Relaxed structures from a DFT study of an As dangling bond (backed by one As, one Ga and one In) near the interface of Al2O3 on As-terminated In0.5Ga0.5As(001)

They can include metastable forms and reference structures, such as a clean host or a free molecule. Learned potentials proposed many of the starting structures, and made any amorphous part.

A reaction's end (Al58As56ClGa24H4In24O81, net moment 1 μB), relaxed in r2SCAN:
248
Lattice="11.849 0 0 0 11.7451 0 -0.5169 -0.4714 31.2563" pbc="T T T"
As 7.89 2.064 0.241
As 4.079 4.672 0.186
As 9.304 9.642 0.249
As 1.498 1.275 0.316
As 7.919 7.605 0.266
As 10.533 4.808 0.389
H 5.182 5.692 0.447
As 0.553 6.506 0.543
As 3.428 9.316 0.657
In 5.683 2.847 1.647
In 5.707 8.561 1.626
In 11.575 2.788 1.687
In 11.293 8.688 1.744
Ga 2.682 11.39 1.729
Ga 8.502 11.457 1.756
Ga 2.514 5.659 1.875
Ga 8.851 5.874 1.863
As 4.077 1.27 3.079
As 9.952 1.251 3.112
As 7.282 4.339 3.132
As 4.058 7.099 3.214
As 1.203 10.047 3.206
As 1.341 4.073 3.324
As 7.13 10.064 3.277
As 10.016 7.228 3.497
Ga 8.596 2.771 4.582
Ga 2.665 8.597 4.634
Ga 2.761 2.666 4.708
In 5.63 5.653 4.717
In 5.588 11.591 4.703
In 11.52 11.553 4.683
In 11.627 5.626 4.77
Ga 8.55 8.666 4.791
As 1.335 1.236 6.147
As 7.261 1.304 6.108
As 3.997 10.089 6.138
As 4.083 4.147 6.189
As 9.945 4.181 6.15
As 1.361 7.149 6.175
As 7.191 7.161 6.198
As 9.955 10.116 6.209
In 11.593 2.739 7.604
Ga 2.713 5.663 7.61
Ga 8.594 5.69 7.616
In 11.583 8.614 7.639
In 5.614 8.658 7.648
Ga 2.674 11.529 7.646
Ga 8.608 11.6 7.622
In 5.695 2.719 7.667
As 4.072 1.245 9.111
As 9.995 1.284 9.082
As 1.335 4.223 9.076
As 7.26 4.238 9.118
As 4.051 7.128 9.086
As 9.966 7.147 9.098
As 1.331 10.074 9.127
As 7.251 10.131 9.09
Ga 2.717 2.761 10.534
Ga 8.662 2.773 10.534
In 5.637 5.697 10.59
In 11.562 5.663 10.56
Ga 2.7 8.573 10.564
Ga 8.618 8.662 10.56
In 5.692 11.567 10.623
In 11.59 11.574 10.569
As 1.332 1.343 12.002
As 7.31 1.364 12.032
As 1.303 7.123 12.026
As 7.241 7.186 12.021
As 4.118 10.005 12.009
As 10.01 10.12 12.047
As 4.065 4.195 12.065
As 10.019 4.162 12.061
Ga 2.743 -0.19 13.319
Ga 8.609 5.676 13.409
Ga 8.711 -0.056 13.489
Ga 2.626 5.629 13.497
In 11.607 8.628 13.517
In -0.208 2.756 13.616
In 5.748 2.811 13.567
In 5.698 8.605 13.617
As 4.098 1.215 14.802
As 1.378 10.22 14.832
As 9.92 7.109 14.874
As 7.367 10.242 14.9
As 3.961 7.071 14.953
As 7.28 4.387 15.066
As 10.091 1.3 15.153
As 1.352 4.21 15.158
Ga 8.739 8.749 16.318
Ga 2.812 8.831 16.28
In 5.588 -0.229 16.386
Ga 2.751 2.486 16.433
Ga 8.671 2.898 16.466
In 11.492 5.767 16.476
In 5.496 5.695 16.597
In -0.123 11.486 16.644
As 0.715 7.949 17.511
As 6.547 7.957 17.522
H 8.405 0.293 17.731
As 2.101 0.549 17.807
As 7.303 1.336 17.778
As 4.542 3.482 17.775
As 10.597 9.433 17.931
As 4.623 9.576 17.873
As 9.975 4.504 18.246
H 1.027 7.641 18.962
Al 3.02 4 19.455
O 9.648 -0.205 19.731
O 1.421 4.716 19.764
O 6.893 5.934 19.837
Al -0.151 3.791 19.856
Al 6.936 7.882 19.912
O 0.03 2.006 19.97
Al 8.648 5.738 19.97
Al 1.599 1.097 20.096
Al 7.512 1.77 20.195
O 6.972 9.663 20.16
O 4.582 0.407 20.299
O 8.797 7.515 20.399
Al 10.442 1.083 20.501
O 9.175 2.365 20.524
Al 8.379 10.698 20.505
O 3.845 5.21 20.564
Al 5.682 10.878 20.637
Al 4.547 2.028 20.726
O 2.768 2.539 20.666
O 6.16 2.839 20.703
Al 5.497 5.798 20.897
O 7.185 0.199 20.974
Al 2.155 5.889 21.059
O 5.479 7.566 21.105
O 1.178 -0.061 21.311
O 2.663 7.563 21.418
O 11.17 3.923 21.578
O 8.77 4.986 21.596
O 0.425 6.441 21.648
Al 9.89 8.276 21.65
O -0.262 8.947 21.854
O 9.164 9.896 21.871
Al 9.386 3.359 22.017
Al 4.161 8.382 22.022
O 4.793 10.089 22.02
O 10.534 0.759 22.277
O 6.279 5.173 22.413
Al 1.124 7.916 22.409
Al 0.7 10.457 22.397
O 4.462 2.703 22.479
Al 6.235 3.366 22.456
O 2.022 4.793 22.506
Al 0.22 5.01 22.637
O 7.852 2.589 22.655
Al 2.744 3.215 22.72
Al 7.976 5.93 22.916
O 9.332 7.192 22.978
O 2.01 9.459 23.023
Al 9.783 10.864 23.217
O 1.269 2.446 23.303
Al 11.451 1.838 23.355
Al 4.877 11.026 23.578
O 5.961 0.797 23.733
O 10.165 3.028 23.674
O 4.126 7.77 23.724
O 11.447 10.764 23.838
O 8.542 0.046 24.032
Al 7.551 1.506 24.018
O 3.607 0.559 24.093
O 1.238 7.439 24.143
O 7.14 7.078 24.24
O 6.158 3.209 24.302
O -0.371 5.215 24.321
Al 4.699 1.994 24.402
O 8.369 4.886 24.381
O 6.212 10.061 24.378
O 9.119 9.455 24.519
O 3.26 3.319 24.597
Al 8.878 7.734 24.624
Al 2.622 8.658 24.604
Al 5.434 7.23 24.763
Al 10.003 4.307 24.915
O 3.848 10.01 24.853
O 0.018 1.399 25.027
Al 7.797 10.47 24.988
Al 6.716 4.692 25.085
Al 1.563 2.401 25.205
O 5.136 5.529 25.239
Al 0.782 6.194 25.313
Al -0.102 -0.285 25.45
Al 3.1 -0.246 25.636
O 7.965 1.692 25.812
Al 3.626 4.662 25.75
O 1.456 10.707 25.778
O 2.46 5.916 25.885
O 9.684 6.998 25.939
Al 5.399 9.882 25.997
O 5.006 2.012 26.23
O 1.013 3.682 26.241
O 2.519 1.322 26.281
O 5.361 8.124 26.295
O 2.365 8.462 26.44
O 9.91 3.461 26.464
O 10.402 0.045 26.578
Al 9.593 1.652 26.649
O 7.184 10.233 26.615
Al 6.622 2.38 26.742
O 6.858 4.147 26.731
O 0.338 6.805 26.922
O 4.485 11.153 26.87
Al 10.567 7.656 27.302
O 11.285 9.318 27.272
Al 1.235 9.655 27.253
O 3.591 3.935 27.404
Al 2.168 6.893 27.434
Al 3.591 2.121 27.48
Al 1.136 3.696 27.963
Al 5.236 7.637 28.014
O 3.846 6.565 28.245
O 8.625 8.439 28.229
Al 10.798 10.825 28.21
O 0.715 11.31 28.157
Al 9.729 3.725 28.312
Al 6.806 4.905 28.322
Al 7.835 10.008 28.272
O 9.428 1.961 28.413
O 6.96 2.069 28.406
O 6.649 6.644 28.358
Al 4.873 -0.408 28.608
O 1.975 2.229 28.596
O -0.45 4.091 28.711
O 8.511 4.954 28.735
O 1.702 5.353 28.665
O 9.112 11.167 28.716
O 1.795 8.61 28.778
O 4.789 9.165 28.779
O 4.535 1.425 28.851
O 10.407 6.751 28.861
Al 3.693 4.908 28.972
O 6.632 11.188 28.976
Al 8.5 6.88 29.095
Al 1.739 0.547 29.245
Al 8.033 0.819 29.205
O 5.475 4.17 29.211
O 3.149 11.116 29.249
Al -0.072 5.708 29.398
H 1.079 8.69 29.46
Al 5.753 2.424 29.698
Al 3.281 9.395 29.692
Cl -0.412 9.936 30.3

A reaction's end (Al58As56ClGa24H4In24O81, net moment 1 μB), relaxed in r2SCAN:
248
Lattice="11.849 0 0 0 11.7451 0 -0.5169 -0.4714 31.2563" pbc="T T T"
As 1.015 0.949 0.205
As 4.075 4.718 0.202
As 7.885 2.109 0.257
As 8.026 7.687 0.276
As 10.584 4.873 0.409
H 5.161 5.767 0.416
As 0.578 6.559 0.479
As 9.393 9.721 0.589
As 3.77 9.758 0.633
H 2.799 8.674 1.012
In 11.77 2.848 1.582
In 5.673 2.986 1.678
In 5.85 8.55 1.719
Ga 2.539 11.671 1.726
Ga 8.461 0.044 1.752
Ga 2.517 5.702 1.867
Ga 8.94 5.938 1.893
In 11.47 8.676 1.865
As 4.102 1.367 3.086
As 10.051 1.416 3.098
As 7.336 4.422 3.141
As 4.079 7.167 3.199
As 1.315 10.132 3.25
As 7.242 10.183 3.252
As 1.372 4.153 3.35
As 10.073 7.276 3.557
Ga 8.659 2.844 4.594
In 5.63 -0.069 4.688
Ga 2.816 2.765 4.724
In 5.682 5.736 4.715
Ga 2.741 8.68 4.678
In 11.551 11.646 4.659
In 11.677 5.674 4.824
Ga 8.629 8.77 4.814
As 1.384 1.307 6.137
As 7.303 1.377 6.105
As 4.139 4.238 6.2
As 9.983 4.239 6.186
As 1.42 7.218 6.191
As 7.241 7.252 6.189
As 4.077 10.163 6.157
As 10.026 10.207 6.223
Ga 8.649 -0.071 7.628
In 11.642 2.787 7.62
Ga 2.762 5.732 7.632
Ga 8.632 5.764 7.624
Ga 2.721 11.604 7.645
In 5.74 2.789 7.671
In 5.672 8.72 7.675
In 11.638 8.685 7.651
As 4.115 1.314 9.111
As 10.036 1.342 9.095
As 1.379 4.282 9.081
As 7.301 4.305 9.124
As 4.101 7.191 9.101
As 10.01 7.215 9.097
As 1.384 10.144 9.13
As 7.305 10.197 9.101
Ga 2.753 2.816 10.543
Ga 8.698 2.831 10.543
In 5.728 -0.119 10.625
In 11.627 -0.121 10.58
In 5.674 5.747 10.607
In 11.594 5.715 10.561
Ga 2.74 8.631 10.571
Ga 8.662 8.719 10.572
As 1.366 1.393 12.007
As 7.345 1.416 12.036
As 1.337 7.175 12.02
As 7.283 7.236 12.026
As 4.159 10.057 12.009
As 4.099 4.242 12.073
As 10.054 4.215 12.065
As 10.05 10.167 12.059
Ga 2.772 -0.15 13.319
Ga 8.638 5.718 13.42
Ga 8.739 -0.013 13.496
Ga 2.649 5.675 13.497
In -0.212 8.661 13.527
In -0.184 2.798 13.621
In 5.774 2.848 13.578
In 5.731 8.649 13.619
As 4.123 1.246 14.801
As 1.409 10.255 14.829
As 3.987 7.116 14.943
As 9.951 7.142 14.887
As 7.397 10.279 14.904
As 7.305 4.423 15.069
As 10.112 1.34 15.155
As 1.375 4.252 15.154
Ga 8.765 8.783 16.326
Ga 2.835 8.862 16.285
In 5.611 -0.197 16.39
Ga 2.772 2.522 16.424
Ga 8.689 2.93 16.479
In 11.513 5.787 16.495
In -0.103 -0.23 16.634
In 5.501 5.72 16.588
As 0.742 7.975 17.51
As 6.572 7.969 17.513
H 8.42 0.321 17.735
As 2.115 0.577 17.794
As 7.315 1.361 17.777
As 4.561 3.509 17.755
As 10.627 9.463 17.937
As 4.657 9.597 17.874
As 9.989 4.495 18.244
H 1.067 7.685 18.961
Al 3.017 3.944 19.449
O 9.618 -0.245 19.737
O 1.417 4.66 19.749
O 6.888 5.89 19.817
Al -0.156 3.743 19.859
Al 6.931 7.841 19.905
O 0.009 1.957 19.97
Al 8.642 5.702 19.972
Al 1.583 1.053 20.096
Al 7.481 1.742 20.206
O 6.958 9.616 20.173
O 4.541 0.355 20.307
O 8.786 7.478 20.392
Al 10.419 1.041 20.507
O 9.152 2.328 20.521
Al 8.351 10.665 20.52
O 3.834 5.156 20.564
Al 5.647 10.823 20.617
O 2.756 2.488 20.651
O 6.111 2.793 20.711
Al 4.511 1.962 20.774
Al 5.489 5.743 20.877
O 7.145 0.162 20.957
Al 2.142 5.834 21.046
O 5.469 7.513 21.078
O 1.156 -0.119 21.3
O 2.65 7.514 21.4
O 11.148 3.883 21.573
O 8.752 4.951 21.598
O 0.402 6.392 21.597
Al 9.865 8.24 21.651
O -0.291 8.898 21.851
O 9.142 9.861 21.88
Al 9.362 3.319 22.014
Al 4.158 8.32 21.999
O 4.763 10.034 22.005
O 10.514 0.716 22.28
O 6.258 5.128 22.403
Al 1.098 7.856 22.385
Al 0.663 10.41 22.4
O 4.426 2.658 22.501
Al 6.2 3.327 22.464
O 1.988 4.744 22.499
O 7.819 2.55 22.644
Al 0.188 4.988 22.624
Al 2.715 3.182 22.769
Al 7.949 5.892 22.919
O 9.312 7.156 22.978
O 1.959 9.395 23.022
Al 9.75 10.822 23.237
O 1.24 2.392 23.333
Al 11.416 1.785 23.378
Al 4.838 10.975 23.568
O 5.927 0.749 23.737
O 10.129 2.982 23.669
O 4.126 7.714 23.701
O 11.42 10.729 23.849
O 8.505 0.023 24.023
Al 7.511 1.48 24.022
O 3.569 0.512 24.091
O 1.255 7.294 24.084
O 7.118 7.055 24.214
O 6.141 3.15 24.312
O -0.391 5.16 24.314
Al 4.663 1.936 24.421
O 8.342 4.844 24.384
O 6.176 10.009 24.365
Al 2.61 8.573 24.547
O 9.07 9.437 24.526
O 3.242 3.289 24.611
Al 8.832 7.716 24.61
Al 5.422 7.186 24.765
O 3.811 9.965 24.826
Al 9.983 4.263 24.905
Al 7.746 10.459 24.988
O -0.044 1.36 25.062
Al 6.707 4.624 25.107
Al 1.51 2.363 25.226
O 5.147 5.481 25.248
Al 0.85 6.06 25.306
Al -0.151 -0.344 25.486
Al 3.043 -0.302 25.634
O 7.931 1.648 25.823
Al 3.64 4.611 25.78
O 2.511 5.888 25.918
O 9.598 6.968 25.941
O 1.41 10.704 25.851
Al 5.344 9.848 25.981
O 4.968 1.95 26.246
O 0.99 3.687 26.233
O 2.48 1.29 26.268
O 5.358 8.087 26.298
O 2.298 8.419 26.305
O 9.884 3.423 26.454
O 10.331 -0.017 26.585
O 7.104 10.276 26.611
Al 9.564 1.605 26.654
Al 6.582 2.314 26.756
O 6.829 4.079 26.751
O 0.347 6.681 26.9
O 4.414 11.096 26.872
O 11.225 9.248 27.123
Al 10.651 7.555 27.189
Al 1.19 9.556 27.282
O 3.562 3.862 27.422
Al 2.194 6.969 27.448
Al 3.523 2.05 27.499
Al 1.106 3.662 27.972
Al 5.249 7.603 28.024
O 3.869 6.516 28.239
Al 10.686 10.678 28.197
Al 9.706 3.712 28.29
Al 7.684 10.051 28.285
O 0.583 11.173 28.251
O 6.905 2.038 28.433
O 9.384 1.954 28.414
Al 6.766 4.813 28.352
O 6.616 6.55 28.387
O 8.346 8.478 28.388
O 1.887 2.156 28.585
O 1.832 8.434 28.634
Al 4.771 11.258 28.624
O 11.366 4.106 28.693
O 1.709 5.288 28.69
O 10.321 6.715 28.744
O 9.015 11.161 28.71
O 8.469 4.893 28.768
O 4.739 9.128 28.78
O 4.456 1.359 28.876
Al 3.635 4.88 28.954
Al 8.443 6.852 29.026
O 6.525 11.198 29.035
Al 8.016 0.831 29.215
O 5.422 4.101 29.239
O 3.033 11.047 29.218
Al 1.602 0.478 29.29
Al -0.08 5.756 29.301
Al 3.099 9.278 29.512
Al 5.669 2.355 29.695
Cl 11.03 9.415 30.071

A reaction's end (Al58As56ClGa24H4In24O81, net moment 1 μB), relaxed in r2SCAN:
248
Lattice="11.849 0 0 0 11.7451 0 -0.5169 -0.4714 31.2563" pbc="T T T"
As 4.091 4.689 0.191
As 1.547 1.321 0.315
As 7.881 2.033 0.27
As 7.911 7.585 0.277
As 10.538 4.794 0.379
H 5.185 5.718 0.441
As 0.58 6.445 0.461
As 3.411 9.313 0.617
As 9.312 9.561 0.654
In 5.685 8.62 1.607
In 11.607 2.792 1.685
In 5.662 2.923 1.678
Ga 2.728 11.404 1.68
Ga 8.349 11.648 1.74
In 11.548 8.58 1.771
Ga 2.532 5.662 1.874
Ga 8.898 5.882 1.877
As 4.097 1.287 3.076
As 9.971 1.263 3.104
As 7.313 4.368 3.144
As 4.074 7.122 3.203
As 1.272 10.099 3.226
As 1.349 4.095 3.331
As 7.122 10.109 3.267
As 10.065 7.257 3.492
Ga 8.625 2.786 4.581
Ga 2.704 8.616 4.644
Ga 2.78 2.688 4.702
In 5.645 5.684 4.716
In 5.598 11.629 4.723
In 11.531 11.568 4.683
In 11.645 5.642 4.792
Ga 8.584 8.707 4.771
As 1.354 1.254 6.139
As 7.285 1.331 6.114
As 4.024 10.107 6.15
As 4.105 4.167 6.184
As 9.962 4.193 6.157
As 1.386 7.172 6.177
As 7.221 7.195 6.177
As 9.975 10.136 6.213
In 11.617 2.752 7.607
Ga 2.735 5.68 7.61
Ga 8.611 5.714 7.609
In 11.605 8.631 7.642
Ga 2.691 11.549 7.646
Ga 8.627 11.622 7.626
In 5.712 2.743 7.669
In 5.646 8.676 7.651
As 4.09 1.265 9.108
As 10.016 1.301 9.083
As 1.356 4.242 9.073
As 7.278 4.263 9.115
As 4.076 7.145 9.081
As 9.984 7.164 9.094
As 1.349 10.095 9.126
As 7.274 10.151 9.093
Ga 2.734 2.778 10.534
Ga 8.679 2.792 10.531
In 5.708 -0.16 10.622
In 11.608 -0.155 10.574
In 5.654 5.714 10.594
In 11.578 5.678 10.558
Ga 2.72 8.589 10.559
Ga 8.638 8.678 10.562
As 1.35 1.359 12.001
As 7.327 1.382 12.028
As 1.321 7.139 12.018
As 7.261 7.202 12.02
As 4.136 10.019 12.003
As 10.028 10.133 12.048
As 4.082 4.21 12.064
As 10.036 4.177 12.057
Ga 2.759 -0.178 13.314
Ga 8.625 5.689 13.409
Ga 8.726 -0.041 13.487
Ga 2.639 5.644 13.493
In -0.225 8.638 13.517
In -0.195 2.77 13.614
In 5.763 2.823 13.569
In 5.714 8.621 13.615
As 4.112 1.224 14.796
As 1.394 10.233 14.826
As 3.975 7.087 14.944
As 9.937 7.119 14.873
As 7.382 10.256 14.896
As 10.103 1.315 15.149
As 7.295 4.4 15.062
As 1.365 4.225 15.151
Ga 2.826 8.843 16.278
Ga 8.753 8.76 16.313
In 5.603 -0.215 16.385
Ga 2.765 2.499 16.425
Ga 8.684 2.912 16.469
In 11.505 5.774 16.48
In -0.11 -0.247 16.637
In 5.502 5.704 16.588
As 0.73 7.96 17.504
As 6.564 7.96 17.511
H 8.417 0.306 17.73
As 2.112 0.558 17.798
As 7.314 1.347 17.774
As 4.559 3.491 17.756
As 10.612 9.444 17.926
As 4.644 9.583 17.867
As 9.99 4.501 18.245
H 1.046 7.661 18.955
Al 3.032 3.975 19.447
O 9.647 -0.215 19.728
O 1.434 4.693 19.747
O 6.906 5.915 19.821
Al -0.14 3.775 19.858
Al 6.947 7.868 19.902
O 0.033 1.99 19.967
Al 8.659 5.728 19.974
Al 1.602 1.08 20.095
Al 7.507 1.765 20.198
O 6.979 9.648 20.153
O 4.576 0.391 20.291
O 8.8 7.505 20.4
Al 10.442 1.072 20.498
O 9.174 2.357 20.516
Al 8.378 10.691 20.506
O 3.854 5.186 20.557
Al 5.677 10.858 20.615
Al 4.541 2.002 20.748
O 2.775 2.518 20.651
O 6.146 2.826 20.701
Al 5.508 5.776 20.881
O 7.176 0.189 20.959
Al 2.16 5.867 21.042
O 5.488 7.545 21.077
O 1.178 -0.084 21.306
O 2.668 7.544 21.395
O 11.173 3.913 21.576
O 8.777 4.982 21.603
O 0.42 6.423 21.599
Al 9.885 8.271 21.654
O -0.271 8.932 21.854
O 9.163 9.893 21.872
Al 9.387 3.348 22.011
Al 4.174 8.355 21.994
O 4.784 10.068 21.995
O 10.537 0.749 22.271
O 6.283 5.161 22.405
Al 1.117 7.888 22.382
Al 0.687 10.442 22.401
O 4.457 2.692 22.485
Al 6.229 3.359 22.454
O 2.012 4.778 22.495
O 7.846 2.583 22.642
Al 0.212 5.02 22.629
Al 2.743 3.212 22.743
Al 7.978 5.926 22.924
O 9.343 7.186 22.986
O 1.986 9.425 23.011
Al 9.779 10.862 23.224
O 1.271 2.426 23.315
Al 11.449 1.819 23.363
Al 4.861 11.009 23.556
O 5.952 0.78 23.728
O 10.156 3.008 23.665
O 4.147 7.745 23.695
O 11.445 10.772 23.847
O 8.531 0.058 24.015
Al 7.533 1.513 24.019
O 3.594 0.548 24.08
O 1.265 7.335 24.085
O 7.146 7.09 24.216
O 6.168 3.181 24.303
O -0.374 5.197 24.321
O 6.201 10.039 24.347
Al 4.691 1.97 24.408
O 8.371 4.88 24.393
Al 2.631 8.61 24.54
O 9.104 9.473 24.511
O 3.27 3.322 24.6
Al 8.863 7.753 24.618
Al 5.446 7.219 24.758
O 3.838 9.998 24.81
Al 10.009 4.28 24.903
O -0.003 1.405 25.048
Al 7.771 10.486 24.962
Al 6.728 4.654 25.102
Al 1.552 2.401 25.208
O 5.168 5.514 25.237
Al 0.857 6.112 25.317
Al -0.11 -0.287 25.479
Al 3.071 -0.273 25.622
O 7.953 1.674 25.823
Al 3.655 4.655 25.766
O 1.437 10.716 25.813
O 2.522 5.928 25.92
O 9.623 7.051 25.977
Al 5.369 9.875 25.964
O 5.002 1.976 26.233
O 1.025 3.721 26.218
O 2.511 1.318 26.261
O 5.376 8.119 26.292
O 2.323 8.454 26.295
O 9.908 3.448 26.456
O 10.373 0.031 26.583
O 7.142 10.282 26.586
Al 9.585 1.638 26.652
O 6.851 4.106 26.746
Al 6.609 2.342 26.761
O 0.355 6.73 26.922
O 4.442 11.118 26.862
Al 10.662 7.619 27.244
O 11.257 9.301 27.285
Al 1.238 9.603 27.287
O 3.607 3.903 27.405
Al 3.573 2.09 27.474
Al 2.224 7.019 27.453
Al 1.141 3.706 27.952
Al 5.268 7.645 28.025
O 3.896 6.552 28.237
Al 7.734 10.073 28.248
Al 10.769 10.809 28.237
O 0.668 11.306 28.155
Al 9.734 3.733 28.299
Al 6.791 4.848 28.342
O 9.412 1.973 28.416
O 6.934 2.073 28.441
O 6.641 6.586 28.366
O 8.398 8.502 28.414
O 1.942 2.217 28.572
O 1.861 8.486 28.622
Al 4.803 11.243 28.62
O -0.453 4.15 28.669
O 8.502 4.935 28.746
O 1.744 5.323 28.679
O 9.056 11.178 28.701
O 10.363 6.797 28.815
O 4.768 9.171 28.784
O 4.484 1.373 28.856
Al 3.668 4.913 28.947
Al 8.455 6.868 29.048
O 6.572 11.219 28.997
Al 1.706 0.524 29.222
Al 8.026 0.837 29.209
O 5.454 4.13 29.238
O 3.075 11.062 29.231
Al -0.033 5.795 29.277
Al 3.124 9.291 29.581
Al 5.681 2.374 29.696
H 9.013 9.295 30.449
Cl 11.34 10.149 30.395

A reaction's end (Al58As56ClGa24H4In24O81, net moment 1 μB), relaxed in r2SCAN:
248
Lattice="11.849 0 0 0 11.7451 0 -0.5169 -0.4714 31.2563" pbc="T T T"
As 4.088 4.685 0.193
As 1.911 1.698 0.298
As 7.865 2.062 0.262
As 7.987 7.604 0.278
As 10.563 4.799 0.388
H 5.142 5.782 0.397
As 0.57 6.481 0.478
As 9.371 9.626 0.565
As 3.779 9.738 0.62
H 2.788 8.663 0.975
In 11.704 2.728 1.551
In 5.643 2.944 1.675
In 5.825 8.483 1.718
Ga 2.601 11.661 1.737
Ga 8.427 11.694 1.717
In 11.461 8.602 1.839
Ga 2.502 5.605 1.863
Ga 8.931 5.871 1.885
As 10.024 1.313 3.074
As 7.325 4.372 3.133
As 4.154 1.315 3.154
As 4.051 7.109 3.186
As 1.299 10.113 3.192
As 1.327 4.065 3.332
As 7.226 10.116 3.251
As 10.071 7.219 3.546
Ga 8.662 2.807 4.571
Ga 2.736 8.655 4.642
Ga 2.811 2.728 4.718
In 5.678 5.701 4.705
In 5.673 11.63 4.73
In 11.558 11.594 4.656
In 11.692 5.628 4.814
Ga 8.633 8.718 4.802
As 1.381 1.267 6.133
As 7.338 1.346 6.118
As 4.072 10.119 6.148
As 4.133 4.207 6.191
As 9.986 4.199 6.171
As 1.42 7.196 6.172
As 7.239 7.212 6.182
As 10.026 10.162 6.216
Ga 8.668 -0.108 7.634
In 11.642 2.751 7.612
Ga 2.763 5.709 7.618
Ga 8.632 5.723 7.613
In 11.639 8.646 7.646
Ga 2.72 11.564 7.637
In 5.741 2.758 7.657
In 5.669 8.682 7.668
As 4.116 1.281 9.099
As 10.045 1.311 9.1
As 1.378 4.256 9.068
As 7.299 4.271 9.117
As 4.099 7.159 9.099
As 10.007 7.179 9.089
As 1.383 10.109 9.126
As 7.303 10.165 9.092
Ga 2.754 2.79 10.53
Ga 8.698 2.801 10.538
In 11.636 -0.151 10.581
In 5.729 -0.147 10.617
In 5.676 5.717 10.601
In 11.596 5.686 10.555
Ga 2.741 8.603 10.569
Ga 8.661 8.687 10.563
As 1.371 1.371 12.002
As 7.343 1.389 12.031
As 1.335 7.148 12.018
As 7.282 7.21 12.021
As 4.159 10.033 12.006
As 4.097 4.215 12.066
As 10.053 4.189 12.06
As 10.048 10.14 12.051
Ga 2.774 -0.171 13.316
Ga 8.639 5.695 13.414
Ga 8.74 -0.037 13.49
Ga 2.65 5.649 13.493
In -0.213 8.639 13.522
In -0.183 2.774 13.616
In 5.774 2.825 13.572
In 5.731 8.626 13.615
As 4.121 1.228 14.8
As 1.406 10.237 14.824
As 3.987 7.092 14.94
As 9.949 7.122 14.88
As 7.396 10.259 14.9
As 7.303 4.404 15.062
As 10.112 1.319 15.151
As 1.373 4.229 15.153
Ga 2.834 8.844 16.276
Ga 8.765 8.764 16.322
In 5.611 -0.216 16.384
Ga 2.768 2.5 16.426
Ga 8.688 2.915 16.471
In 11.511 5.771 16.488
In -0.105 -0.249 16.635
In 5.505 5.704 16.588
As 0.74 7.959 17.504
As 6.569 7.958 17.511
H 8.414 0.307 17.728
As 2.112 0.56 17.8
As 7.312 1.349 17.77
As 4.554 3.493 17.761
As 10.624 9.444 17.935
As 4.65 9.583 17.866
As 9.98 4.494 18.24
H 1.063 7.669 18.956
Al 3.012 3.961 19.444
O 9.618 -0.239 19.728
O 1.411 4.674 19.741
O 6.884 5.899 19.818
Al -0.16 3.751 19.852
Al 6.926 7.85 19.904
O 0.01 1.965 19.966
Al 8.638 5.712 19.97
Al 1.582 1.058 20.099
Al 7.484 1.747 20.196
O 6.954 9.627 20.164
O 4.547 0.371 20.292
O 8.78 7.488 20.4
Al 10.417 1.047 20.497
O 9.153 2.336 20.511
Al 8.351 10.672 20.514
O 3.828 5.173 20.556
Al 5.648 10.837 20.614
Al 4.519 1.982 20.747
O 2.752 2.504 20.655
O 6.121 2.808 20.697
Al 5.485 5.756 20.877
O 7.147 0.171 20.955
Al 2.132 5.854 21.038
O 5.463 7.525 21.076
O 1.16 -0.11 21.308
O 2.64 7.531 21.4
O 11.147 3.893 21.567
O 8.753 4.963 21.597
O 0.392 6.409 21.593
Al 9.863 8.252 21.657
O -0.297 8.912 21.864
O 9.138 9.874 21.879
Al 9.36 3.328 22.004
Al 4.15 8.332 21.996
O 4.755 10.047 21.995
O 10.512 0.726 22.268
O 6.26 5.141 22.4
Al 1.09 7.863 22.398
Al 0.661 10.421 22.408
O 4.434 2.673 22.482
Al 6.205 3.34 22.451
O 1.982 4.761 22.486
O 7.819 2.558 22.635
Al 0.182 5.003 22.617
Al 2.717 3.195 22.725
Al 7.954 5.908 22.918
O 9.32 7.167 22.986
O 1.947 9.399 23.036
Al 9.749 10.838 23.236
O 1.244 2.41 23.301
Al 11.421 1.8 23.357
Al 4.833 10.986 23.558
O 5.924 0.759 23.728
O 10.125 2.985 23.656
O 4.122 7.724 23.695
O 11.419 10.76 23.854
O 8.501 0.036 24.023
Al 7.504 1.493 24.018
O 3.566 0.523 24.069
O 1.252 7.286 24.095
O 7.123 7.072 24.207
O 6.146 3.159 24.3
O 11.441 5.173 24.304
Al 4.66 1.95 24.401
O 8.345 4.859 24.383
O 6.17 10.019 24.354
O 9.072 9.453 24.52
O 3.243 3.314 24.584
Al 8.836 7.732 24.618
Al 2.602 8.574 24.557
Al 5.424 7.199 24.751
O 3.802 9.975 24.817
Al 9.981 4.258 24.893
O -0.031 1.404 25.046
Al 7.739 10.466 24.978
Al 6.709 4.633 25.096
Al 1.522 2.407 25.189
O 5.153 5.493 25.23
Al 0.852 6.033 25.32
Al -0.138 -0.289 25.48
Al 3.036 -0.285 25.615
O 7.92 1.656 25.825
Al 3.643 4.638 25.759
O 2.529 5.928 25.92
O 1.401 10.723 25.851
O 9.582 7.019 25.979
Al 5.334 9.856 25.97
O 2.48 1.319 26.225
O 4.964 1.972 26.227
O 1.004 3.763 26.177
O 5.346 8.095 26.284
O 2.286 8.45 26.321
O 9.885 3.429 26.447
O 10.351 0.02 26.585
O 7.099 10.262 26.6
Al 9.549 1.621 26.658
O 6.831 4.092 26.742
Al 6.572 2.33 26.755
O 4.415 11.122 26.848
O 0.339 6.694 26.903
Al 10.654 7.58 27.221
O 11.218 9.27 27.253
Al 1.187 9.592 27.305
O 3.57 3.892 27.399
Al 3.518 2.08 27.465
Al 2.192 6.994 27.453
Al 1.11 3.705 27.926
Al 5.251 7.616 28.012
O 3.869 6.54 28.249
Al 10.696 10.76 28.227
O 0.601 11.238 28.23
Al 9.708 3.727 28.287
Al 6.773 4.833 28.34
Al 7.676 10.066 28.277
O 9.373 1.975 28.416
O 6.89 2.067 28.436
O 6.624 6.569 28.361
O 8.35 8.507 28.45
O 1.879 2.193 28.508
Al 4.766 11.282 28.599
O 11.37 4.14 28.655
O 8.481 4.925 28.747
O 1.715 5.313 28.677
O 1.817 8.454 28.653
O 8.993 11.192 28.67
O 10.343 6.778 28.798
O 4.748 9.144 28.759
O 4.439 1.382 28.85
Al 3.642 4.895 28.944
Al 8.441 6.867 29.04
O 6.514 11.223 29.013
Al 7.99 0.846 29.206
O 5.424 4.128 29.229
O 3.038 11.049 29.184
Al 1.634 0.514 29.258
Al -0.068 5.773 29.298
Al 3.113 9.288 29.502
Al 5.642 2.376 29.694
Cl 11.102 9.973 30.345
